Relaxed surfaces of Sr4Nb5O15 (C2/m)

Miller indices refer to the conventional cell with roughly a = 17.1 Å, b = 5.7 Å, c = 7.0 Å, beta = 105.8°. A slab's termination, or an adsorbate's site, needn't be the most stable one. Unless it was free, the lattice is the bulk crystal's, which may come from another functional.

A (111) slab (15 Nb, 45 O and 12 Sr atoms), relaxed in r2SCAN with the first 24 atoms held:
72
Lattice="8.9525 0 0 -0.0031 8.9594 0 0 0 25.5082" pbc="T T F"
O 4.522 0.019 11.707
O 1.763 0.923 11.715
Nb 7.139 3.592 11.735
O 0.824 7.127 11.708
Nb 5.334 7.157 11.746
O 7.152 8.075 11.738
Nb 3.578 1.786 11.756
O 8.054 1.786 11.756
O 5.393 2.648 11.797
O 2.634 3.553 11.806
O 0.001 4.455 11.774
Nb 1.819 5.374 11.767
O 6.329 5.403 11.804
O 3.576 6.265 11.756
Nb 0.014 8.939 11.778
Sr 4.449 4.508 13.717
O 8.861 0.002 13.76
Sr 6.212 0.87 13.753
O 3.604 1.853 13.759
Sr 0.915 2.645 13.802
O 7.158 3.576 13.759
O 1.76 5.3 13.76
Sr 8.104 6.283 13.766
O 5.454 7.151 13.759
O 5.404 2.629 7.7
O 2.63 3.545 7.69
O 6.316 5.404 7.689
O 3.542 6.319 7.702
O 1.799 0.871 7.79
Nb 3.602 1.821 7.841
O 8.075 1.797 7.783
Nb 7.127 3.603 7.83
O -0.002 4.475 7.782
Nb 1.821 5.346 7.846
O 0.872 7.15 7.8
Nb 5.342 7.126 7.838
O 7.148 8.077 7.792
Nb -0.002 8.957 7.836
O 4.472 8.955 7.794
O 0.001 0.003 9.745
Sr 6.242 0.923 9.661
O 3.565 1.757 9.734
Sr 0.937 2.705 9.676
O 7.202 3.576 9.73
O 1.749 5.364 9.739
Sr 8.017 6.25 9.665
O 5.37 7.189 9.731
Sr 2.703 8.018 9.705
O 5.371 2.691 15.59
O 6.28 5.376 15.693
O 3.617 6.209 15.748
O 0.836 7.132 15.69
Nb 5.347 7.16 15.742
O 7.14 8.055 15.694
O 1.789 0.882 15.839
Nb 3.554 1.781 15.799
O 7.993 1.752 15.764
O 2.716 3.598 15.755
Nb 7.159 3.553 15.823
O 8.913 4.501 15.774
Nb 1.772 5.36 15.801
Nb 0.021 8.949 15.811
O 4.51 8.956 15.786
Sr 2.662 8.028 17.439
Sr 8.033 6.26 17.548
Sr 6.289 0.877 17.556
Sr 4.417 4.419 17.561
O 3.93 1.82 17.681
O 6.828 3.63 17.697
O 1.87 5.655 17.698
O 5.435 7.137 17.716
O 8.811 8.659 17.698

A (20-1) slab (20 Nb, 60 O and 16 Sr atoms), relaxed in r2SCAN:
96
Lattice="5.6653 0 0 0 18.7892 0 0 0 27.4764" pbc="T T F"
O 3.042 12.435 7.308
O 0.202 3.002 7.364
O 2.681 16.855 7.846
Nb 2.842 11.024 8.405
Nb 0.009 1.608 8.475
O 4.12 0.575 8.637
Sr 2.85 14.531 8.622
O 1.275 9.948 8.671
Sr 5.656 4.986 8.949
O 3.116 4.854 9.026
O 4.295 9.955 9.041
O 0.317 14.357 9.037
O 1.479 0.601 9.083
Nb 2.881 17.828 9.314
Nb 0.074 8.628 9.584
O 1.424 7.196 9.839
O 5.488 2.631 10.05
O 4.32 16.691 10.043
O 4.336 7.317 10.072
O 2.698 11.984 10.064
Sr 2.89 2.602 10.344
Sr 0.071 12.088 10.337
O 1.512 16.776 10.332
Nb 2.884 5.949 10.546
Nb 0.075 15.354 10.602
O 4.256 14.095 11.13
O 1.426 4.667 11.155
O 3.122 0.036 11.329
O 0.261 9.384 11.322
O 4.368 4.821 11.385
Sr 2.939 9.347 11.447
O 1.487 14.19 11.433
Sr 0.066 18.663 11.436
Nb 2.88 12.867 11.929
Nb 0.045 3.486 12.038
O 1.407 2.008 12.366
O 2.724 6.939 12.404
O 4.271 11.423 12.409
Sr 2.906 16.197 12.447
O 5.525 16.307 12.517
O 4.306 2.178 12.578
Sr 0.067 6.716 12.564
O 1.506 11.534 12.586
Nb 2.898 0.894 13.126
Nb 0.079 10.308 13.187
O 4.374 8.866 13.623
O 1.534 18.241 13.608
O 0.232 4.274 13.746
O 3.064 13.641 13.731
O 1.542 9.049 13.853
O 4.366 18.464 13.869
Nb 2.912 7.608 14.289
Nb 0.065 17.022 14.35
O 4.339 6.381 14.89
Sr 2.899 11.199 14.913
O 1.474 15.737 14.898
O 2.692 1.608 14.959
Sr 0.074 1.719 15.029
O 1.438 6.493 15.068
O 5.556 10.977 15.072
O 4.239 15.908 15.111
Nb 2.878 14.43 15.438
Nb 0.047 5.048 15.547
O 4.319 3.725 16.043
Sr 0.106 8.568 16.029
Sr 2.899 18.042 16.041
O 1.535 13.095 16.092
O 0.289 17.879 16.147
O 3.093 8.531 16.155
O 1.423 3.82 16.346
O 4.259 13.248 16.321
Nb 2.907 2.561 16.874
Nb 0.052 11.967 16.93
O 4.345 1.139 17.144
Sr 2.904 5.828 17.14
Sr 0.057 15.314 17.132
O 1.488 1.224 17.434
O 5.531 5.932 17.413
O 1.504 10.599 17.405
O 2.655 15.284 17.427
O 4.256 10.72 17.637
Nb 2.906 9.288 17.893
Nb 0.049 0.087 18.162
O 3.15 3.559 18.44
O 1.463 7.961 18.435
O 4.312 17.315 18.393
Sr 2.823 12.93 18.528
O 0.284 13.062 18.45
O 4.107 7.968 18.805
O 1.288 17.341 18.84
Sr 0.017 3.385 18.855
Nb 2.842 16.307 19.001
Nb 0.009 6.892 19.072
O 5.514 1.06 19.63
O 3.035 14.913 20.112
O 0.21 5.481 20.168

A (100) slab (10 Nb, 30 O and 8 Sr atoms), relaxed in r2SCAN:
48
Lattice="5.6653 0 0 0 6.9408 0 0 0 31.7457" pbc="T T F"
O 0.132 3.719 7.366
Sr 0.006 1.484 8.515
O 3.147 1.49 8.706
Nb 0.004 4.826 8.766
O 3.984 5.6 9.034
O 1.265 6.208 8.982
Nb 2.897 0.152 10.049
O 0.098 3.493 10.102
Sr 2.93 3.489 10.373
O 4.41 1.092 10.944
O 1.608 1.313 10.973
O 2.851 5.796 11.668
Nb 0.078 2.266 11.875
O 4.219 3.366 12.582
O 1.448 3.489 12.656
Sr 2.913 1.07 13.374
Nb 2.897 4.686 13.351
O 0.093 1.213 13.485
O 4.357 5.747 14.227
O 1.598 5.873 14.344
Sr 0.077 3.53 15.018
O 2.883 3.509 15.039
Nb 0.063 6.92 15.07
O 4.2 1.096 15.798
O 1.367 1.246 15.948
Nb 2.895 2.362 16.676
O 0.051 5.773 16.707
Sr 2.909 5.752 16.728
O 4.43 3.409 17.402
O 1.525 3.536 17.518
O 2.925 1.129 18.261
Sr 0.081 1.272 18.372
Nb 0.064 4.597 18.395
O 4.281 5.793 19.09
O 1.386 5.916 19.164
Nb 2.911 0.075 19.87
O 0.018 3.487 20.078
O 4.441 1.029 20.773
O 1.577 1.25 20.801
Sr 0.098 5.793 21.372
O 2.931 5.79 21.644
Nb 0.064 2.19 21.696
O 1.151 3.682 22.712
O 4.098 3.074 22.764
O 0.314 0.852 23.04
Nb 2.836 4.456 22.98
Sr 2.838 0.858 23.23
O 2.964 5.564 24.38

A (40-1) slab (15 Nb, 45 O and 12 Sr atoms), relaxed in r2SCAN with the first 24 atoms held:
72
Lattice="5.6653 0 0 2.8326 14.1684 0 0 0 25.5382" pbc="T T F"
O 1.382 4.215 11.704
O 4.283 4.215 11.704
O 4.283 7.118 11.725
O 7.047 7.118 11.725
Nb 5.665 11.318 11.747
O 1.416 1.415 11.778
O 4.249 1.415 11.778
Nb 2.833 2.862 11.789
Nb 5.665 5.68 11.809
Nb 2.833 8.499 11.778
O 4.283 9.88 11.832
O 7.047 9.88 11.832
Nb 2.833 14.136 11.768
O 4.283 12.783 11.853
O 7.047 12.783 11.853
Sr 2.833 11.322 13.726
Sr 2.833 0.005 13.834
O 5.665 0.022 13.777
O 2.833 2.772 13.773
Sr 5.665 2.89 13.785
O 5.665 5.664 13.78
Sr 5.665 8.438 13.775
O 2.833 8.556 13.787
O 5.665 11.305 13.784
O 4.285 9.884 7.725
O 7.045 9.884 7.725
O 4.287 12.781 7.724
O 7.044 12.781 7.724
O 1.412 1.41 7.805
O 4.254 1.41 7.805
O 1.415 4.248 7.814
O 4.25 4.248 7.814
O 1.421 7.086 7.816
O 4.244 7.086 7.816
Nb 2.833 2.807 7.852
Nb 5.665 5.693 7.865
Nb 2.833 8.582 7.871
Nb 5.665 11.331 7.861
Nb 2.833 14.084 7.856
Sr 5.665 2.813 9.684
Sr 2.833 5.697 9.735
Sr 5.665 8.583 9.714
O 5.665 11.34 9.749
Sr 5.665 14.074 9.69
O 5.665 0.019 9.758
O 2.833 2.81 9.761
O 5.665 5.676 9.763
O 2.833 8.48 9.759
O 4.249 9.912 15.702
O 7.082 9.912 15.702
O 4.215 12.697 15.708
O 7.115 12.697 15.708
O 1.377 1.455 15.771
O 4.288 1.455 15.771
Nb 2.833 2.809 15.834
O 1.373 4.206 15.758
O 4.292 4.206 15.758
Nb 5.665 5.64 15.753
Nb 2.833 8.492 15.779
Nb 5.665 11.368 15.827
Nb 5.665 0.003 15.928
O 4.281 7.119 15.868
O 7.049 7.119 15.868
Sr 2.833 5.615 17.434
Sr 5.665 2.872 17.601
Sr 5.665 8.527 17.557
Sr 2.833 11.37 17.596
O 2.833 3.119 17.727
O 5.665 5.568 17.748
O 2.833 8.66 17.748
O 5.665 11.043 17.713
O 2.833 14.039 17.742

A (311) slab (20 Nb, 60 O and 16 Sr atoms), relaxed in r2SCAN with the first 37 atoms held:
96
Lattice="8.9594 0 0 3.5854 11.4665 0 0 0 28.5763" pbc="T T F"
O 5.393 3.291 12.129
O 11.622 8.933 12.051
Nb 7.171 8.968 12.119
Sr 2.714 4.002 12.387
O 8.993 9.719 12.441
O 8.968 4.886 12.724
O 6.281 10.619 12.724
Nb 10.76 10.619 12.724
O 8.942 0.054 13.007
Sr 6.262 5.771 13.061
Nb 1.804 0.804 13.329
O 3.583 6.481 13.319
O 6.313 0.839 13.397
O 3.558 1.715 13.731
Sr 9.9 7.41 13.71
Nb 5.37 2.498 13.949
O 0.887 2.51 13.956
O 7.245 8.217 13.967
O 7.177 3.347 14.288
O 4.507 4.184 14.62
Nb 8.983 4.196 14.628
O 10.693 9.944 14.609
O 1.835 4.979 14.846
Sr 8.038 10.751 14.866
Nb 3.589 5.89 15.248
O 8.04 5.855 15.18
O 1.81 0.213 15.257
Sr 8.092 0.923 15.516
O 5.411 6.64 15.569
O 5.385 1.808 15.852
O 2.698 7.541 15.852
Nb 7.178 7.541 15.852
O 8.945 8.442 16.135
Sr 2.679 2.692 16.189
O 8.96 3.403 16.448
O 6.316 9.227 16.525
Nb 10.767 9.192 16.457
O 6.773 9.109 7.536
O 9.315 10.82 8.44
O 5.155 5.05 8.532
Nb 7.391 10.486 8.492
O 2.568 0.416 8.876
Sr 2.689 5.589 8.898
Nb 7.088 0.696 9.111
O 9.085 6.515 9.09
Sr 6.387 7.127 9.148
O 8.939 1.246 9.195
O 6.28 2.306 9.515
Nb 1.766 2.119 9.646
O 3.436 7.838 9.605
O 3.463 3.158 9.758
O 9.818 3.863 10.147
Nb 5.294 3.985 10.058
Sr 9.912 8.71 10.087
O 7.247 9.607 10.168
O 7.108 4.801 10.557
Nb 8.918 5.574 10.743
Sr 4.542 10.477 10.75
O 10.875 11.205 10.758
O 4.395 5.525 10.978
O 10.74 6.362 11.243
O 1.723 1.514 11.437
O 8.06 7.248 11.499
Nb 3.605 7.282 11.491
O 5.412 8.1 11.618
Sr 7.973 2.478 11.826
Sr 6.372 4.159 16.708
O 3.578 10.001 17.041
Nb 5.425 10.896 17.107
O 3.616 5.196 17.166
O 9.881 10.884 17.182
O 3.59 0.458 17.265
O 0.874 1.124 17.575
O 7.054 6.853 17.789
Sr 4.568 7.743 17.788
Nb 5.414 1.087 17.869
O 7.2 1.912 17.997
O 10.539 8.286 18.33
Nb 9.016 2.706 18.496
O 4.513 2.898 18.512
O 1.883 3.451 18.666
Nb 3.518 4.587 18.948
O 8.007 4.373 19.026
O 5.658 10.489 18.975
Sr 8.158 9.351 19.08
Sr 11.828 10.982 19.395
O 5.108 0.282 19.532
O 5.222 5.575 19.461
Nb 7.094 5.962 19.453
Sr 2.729 1.223 19.725
O 9.19 1.682 20.045
O 2.477 5.843 20.04
O 3.714 8.58 20.007
Nb 11.056 7.792 20.064
O 7.794 7.246 20.479
O 10.042 9.011 20.92
